Relaxed surfaces of Ag2SO4 (Fddd)

Miller indices refer to the conventional cell with roughly a = 5.8 Å, b = 12.7 Å, c = 10.2 Å. A slab's termination, or an adsorbate's site, needn't be the most stable one. Unless it was free, the lattice is the bulk crystal's, which may come from another functional.

A (001) slab with CO added as an adsorbate (8 Ag, 1 C, 17 O and 4 S atoms), relaxed in r2SCAN with the first 9 atoms held:
30
Lattice="5.5745 0 0 -2.7872 6.2702 0 0 0 24.3627" pbc="T T F"
O 2.889 3.766 5.945
O 1.324 5.654 5.935
Ag 3.49 1.573 6.318
S 2.089 4.701 6.762
Ag 0.695 1.557 7.547
O 1.174 3.877 7.634
O 2.973 5.511 7.682
O 2.627 0.723 8.722
O 4.346 2.407 8.729
Ag -0.683 4.7 8.96
S 3.478 1.57 9.603
Ag 2.101 4.713 10.074
O 4.298 0.693 10.478
O 2.643 2.454 10.454
O 0.077 3.793 11.407
O -1.448 5.647 11.405
Ag 0.68 1.576 11.797
S -0.697 4.711 12.278
Ag 3.469 1.574 12.886
O -1.643 3.939 13.133
O 0.229 5.471 13.171
O 1.568 2.357 14.123
O -0.267 0.795 14.181
Ag 2.075 4.691 14.56
S 0.664 1.59 15.042
Ag -0.73 4.732 15.518
O 1.439 0.657 15.89
O -0.078 2.556 15.884
C 2.228 4.666 16.659
O 2.192 4.658 17.785

A (001) slab with CO added as an adsorbate (8 Ag, 1 C, 17 O and 4 S atoms), relaxed in r2SCAN with the first 9 atoms held:
30
Lattice="5.5745 0 0 -2.7872 6.2702 0 0 0 24.3627" pbc="T T F"
O 2.889 3.766 5.945
O 1.324 5.654 5.935
Ag 3.49 1.573 6.318
S 2.089 4.701 6.762
Ag 0.695 1.557 7.547
O 1.174 3.877 7.634
O 2.973 5.511 7.682
O 2.627 0.723 8.722
O 4.346 2.407 8.729
Ag -0.696 4.699 8.95
S 3.488 1.56 9.605
Ag 2.07 4.688 10.063
O 4.318 0.681 10.462
O 2.657 2.437 10.471
O 0.086 3.75 11.413
O -1.506 5.552 11.392
Ag 0.735 1.542 11.786
S -0.668 4.699 12.268
Ag 3.499 1.599 12.935
O 0.269 5.527 13.067
O -1.534 3.935 13.228
O -0.018 0.747 13.984
O 1.765 2.331 14.404
Ag 2.174 4.755 14.516
S 0.732 1.483 15.071
Ag -0.561 4.641 15.521
O -0.192 2.342 15.832
O 1.352 0.466 15.947
C 1.437 4.968 16.542
O 1.723 5.092 17.631

A (001) slab with CO added as an adsorbate (8 Ag, 1 C, 17 O and 4 S atoms), relaxed in r2SCAN with the first 9 atoms held:
30
Lattice="5.5745 0 0 -2.7872 6.2702 0 0 0 24.3627" pbc="T T F"
O 2.889 3.766 5.945
O 1.324 5.654 5.935
Ag 3.49 1.573 6.318
S 2.089 4.701 6.762
Ag 0.695 1.557 7.547
O 1.174 3.877 7.634
O 2.973 5.511 7.682
O 2.627 0.723 8.722
O 4.346 2.407 8.729
Ag -0.678 4.701 8.951
S 3.463 1.586 9.604
Ag 2.12 4.751 10.061
O 2.613 2.478 10.426
O 4.273 0.722 10.503
O 0.093 3.892 11.381
O -1.504 5.688 11.432
Ag 0.645 1.63 11.773
S -0.742 4.733 12.272
Ag 3.456 1.558 12.928
O -1.674 3.894 13.068
O 0.128 5.488 13.233
O 1.387 2.395 13.965
O 5.173 0.819 14.412
Ag 1.99 4.659 14.517
S 0.638 1.671 15.062
Ag -0.855 4.798 15.519
O 1.564 0.819 15.829
O 0.028 2.702 15.932
C 2.747 4.4 16.536
O 2.482 4.217 17.622

A (001) slab (8 Ag, 16 O and 4 S atoms), relaxed in r2SCAN with the first 9 atoms held:
28
Lattice="5.5745 0 0 -2.7872 6.2702 0 0 0 24.3627" pbc="T T F"
O 2.889 3.766 5.945
O 1.324 5.654 5.935
Ag 3.49 1.573 6.318
S 2.089 4.701 6.762
Ag 0.695 1.557 7.547
O 1.174 3.877 7.634
O 2.973 5.511 7.682
O 2.627 0.723 8.722
O 4.346 2.407 8.729
Ag -0.689 4.703 8.946
S 3.467 1.583 9.605
Ag 2.085 4.741 10.045
O 2.613 2.471 10.432
O 4.279 0.723 10.502
O 0.08 3.856 11.362
O -1.585 5.604 11.444
Ag 0.709 1.609 11.816
S -0.728 4.714 12.264
Ag 3.52 1.555 12.93
O -1.565 3.852 13.149
O 0.156 5.536 13.136
O 1.53 2.334 14.135
O -0.268 0.701 14.304
Ag 2.062 4.652 14.32
S 0.691 1.536 15.111
Ag -0.683 4.681 15.557
O 1.533 0.617 15.901
O -0.03 2.506 15.96

A (001) slab with H2O added as an adsorbate (8 Ag, 2 H, 17 O and 4 S atoms), relaxed in r2SCAN with the first 9 atoms held:
31
Lattice="5.5745 0 0 -2.7872 6.2702 0 0 0 24.3627" pbc="T T F"
O 2.889 3.766 5.945
O 1.324 5.654 5.935
Ag 3.49 1.573 6.318
S 2.089 4.701 6.762
Ag 0.695 1.557 7.547
O 1.174 3.877 7.634
O 2.973 5.511 7.682
O 2.627 0.723 8.722
O 4.346 2.407 8.729
Ag -0.695 4.703 8.938
S 3.473 1.577 9.605
Ag 2.069 4.722 10.047
O 2.625 2.461 10.443
O 4.293 0.713 10.491
O 0.03 3.828 11.345
O -1.613 5.593 11.451
Ag 0.711 1.595 11.815
S -0.731 4.715 12.26
Ag 3.576 1.573 12.932
O 0.192 5.548 13.073
O -1.548 3.884 13.196
O 1.497 2.235 14.062
Ag 2.018 4.7 14.296
O 5.158 0.829 14.594
S 0.761 1.53 15.171
Ag -0.718 4.58 15.554
O 1.63 0.567 15.87
O 0.324 2.586 16.14
H 1.802 3.54 16.715
O 2.501 4.231 16.673
H 2.19 4.975 17.199

A (001) slab with H2O added as an adsorbate (8 Ag, 2 H, 17 O and 4 S atoms), relaxed in r2SCAN with the first 9 atoms held:
31
Lattice="5.5745 0 0 -2.7872 6.2702 0 0 0 24.3627" pbc="T T F"
O 2.889 3.766 5.945
O 1.324 5.654 5.935
Ag 3.49 1.573 6.318
S 2.089 4.701 6.762
Ag 0.695 1.557 7.547
O 1.174 3.877 7.634
O 2.973 5.511 7.682
O 2.627 0.723 8.722
O 4.346 2.407 8.729
Ag -0.684 4.702 8.951
S 3.474 1.576 9.604
Ag 2.11 4.726 10.054
O 2.63 2.458 10.445
O 4.293 0.707 10.488
O 0.1 3.847 11.342
O -1.56 5.591 11.47
Ag 0.686 1.578 11.758
S -0.699 4.684 12.271
Ag 3.518 1.527 12.934
O -1.534 3.818 13.148
O 0.203 5.493 13.146
O 1.372 2.296 13.979
Ag 2.187 4.646 14.471
O 5.16 0.749 14.552
S 0.647 1.633 15.112
Ag -0.531 4.959 15.515
O 1.593 0.838 15.926
O 0.038 2.699 15.957
H 3.684 2.867 16.371
O 2.995 3.536 16.521
H 2.215 3.044 16.815

A (001) slab with H2O added as an adsorbate (8 Ag, 2 H, 17 O and 4 S atoms), relaxed in r2SCAN with the first 9 atoms held:
31
Lattice="5.5745 0 0 -2.7872 6.2702 0 0 0 24.3627" pbc="T T F"
O 2.889 3.766 5.945
O 1.324 5.654 5.935
Ag 3.49 1.573 6.318
S 2.089 4.701 6.762
Ag 0.695 1.557 7.547
O 1.174 3.877 7.634
O 2.973 5.511 7.682
O 2.627 0.723 8.722
O 4.346 2.407 8.729
Ag -0.685 4.703 8.95
S 3.478 1.572 9.604
Ag 2.113 4.715 10.055
O 4.301 0.699 10.479
O 2.638 2.449 10.455
O 0.086 3.853 11.334
O -1.572 5.597 11.481
Ag 0.669 1.584 11.761
S -0.694 4.698 12.272
Ag 3.512 1.549 12.943
O 0.22 5.511 13.127
O -1.516 3.836 13.168
O 1.362 2.32 13.964
Ag 2.173 4.691 14.425
O 5.139 0.798 14.599
S 0.682 1.638 15.115
Ag -0.547 4.889 15.539
O 1.648 0.799 15.854
O 0.153 2.702 16.02
H 3.5 2.764 16.38
O 2.958 3.555 16.513
H 2.082 3.22 16.763
